Relaxed structures: Fm-3m Au(100) on Pm-3m KZnF3(100)

2 cells of Au(100) on 1 of KZnF3(100), with [010] along [010]; the film is strained by −1.9% and −1.9% in the plane and +2.9% along its normal. The learned potential PET-MAD placed the film on the substrate, for up to three pairs of terminations. DFT then relaxed up to 6 Å on each side of the interface, with the rest of the substrate held and the rest of the film rigid, and the same atoms of each slab alone.

The interface (Au12F15K5Zn5), relaxed in r2SCAN+rVV10:
37
Lattice="4.0344 0 0 0 4.0344 0 0 0 44.8" pbc="T T F"
F 2.012 2.016 6.764
K 4.032 4.032 6.933
F 2.014 0 8.801
Zn 2.014 2.017 8.758
F 4.032 2.014 8.801
F 2.016 2.016 10.787
K 4.033 4.03 10.823
F 2.017 0 12.803
F 0 2.017 12.803
Zn 2.017 2.017 12.803
K 0 0 14.82
F 2.017 2.017 14.82
F 2.017 0 16.837
F 0 2.017 16.837
Zn 2.017 2.017 16.837
K 0 0 18.854
F 2.017 2.017 18.854
F 2.02 0.004 20.87
F 0.004 2.022 20.87
Zn 2.021 2.022 20.863
K 0.014 0.009 22.878
F 2.024 2.024 22.882
F 2.027 0.011 24.832
F 0.011 2.022 24.832
Zn 2.028 2.026 24.882
Au 3.135 1.063 27.443
Au 1.126 3.071 27.445
Au 1.126 1.065 29.535
Au 3.147 3.087 29.536
Au 3.152 1.072 31.666
Au 1.134 3.091 31.667
Au 1.137 1.075 33.779
Au 3.155 3.092 33.779
Au 3.151 1.07 35.909
Au 1.133 3.087 35.909
Au 1.134 1.07 38.025
Au 3.151 3.087 38.025

The strained slab of Fm-3m Au(100) alone (Au12), relaxed in r2SCAN+rVV10:
12
Lattice="4.0344 0 0 0 4.0344 0 0 0 24" pbc="T T F"
Au 3.158 1.076 6.725
Au 1.14 3.093 6.725
Au 1.14 1.077 8.815
Au 3.157 3.094 8.815
Au 3.158 1.077 10.945
Au 1.141 3.094 10.945
Au 1.144 1.079 13.058
Au 3.161 3.096 13.058
Au 3.157 1.074 15.188
Au 1.14 3.091 15.188
Au 1.141 1.074 17.304
Au 3.158 3.091 17.304

The interface (Au12F15K5Zn5), relaxed in r2SCAN+rVV10:
37
Lattice="4.0344 0 0 0 4.0344 0 0 0 44.8" pbc="T T F"
F 4.028 2.02 6.585
F 2.008 4.033 6.583
Zn 2.01 2.018 6.651
F 2.013 2.017 8.638
K 4.029 4.034 8.57
F 2.013 0.002 10.649
F 4.03 2.017 10.648
Zn 2.013 2.019 10.652
K 0 0 12.663
F 2.017 2.017 12.663
F 2.017 0 14.68
F 0 2.017 14.68
Zn 2.017 2.017 14.68
K 0 0 16.697
F 2.017 2.017 16.697
F 2.017 0 18.715
F 0 2.017 18.715
Zn 2.017 2.017 18.715
F 2.018 2.015 20.728
K 0.001 4.032 20.704
F 0.002 2.009 22.705
F 2.02 4.03 22.705
Zn 2.019 2.012 22.763
K 0.004 4.018 24.566
F 2.019 2.019 24.751
Au 0.029 1.81 27.605
Au 2.046 3.824 27.602
Au 2.046 1.804 29.7
Au 0.029 3.823 29.696
Au 0.028 1.802 31.827
Au 2.045 3.818 31.826
Au 2.045 1.8 33.938
Au 0.028 3.817 33.938
Au 0.024 1.795 36.068
Au 2.041 3.812 36.068
Au 2.042 1.795 38.184
Au 0.025 3.812 38.184
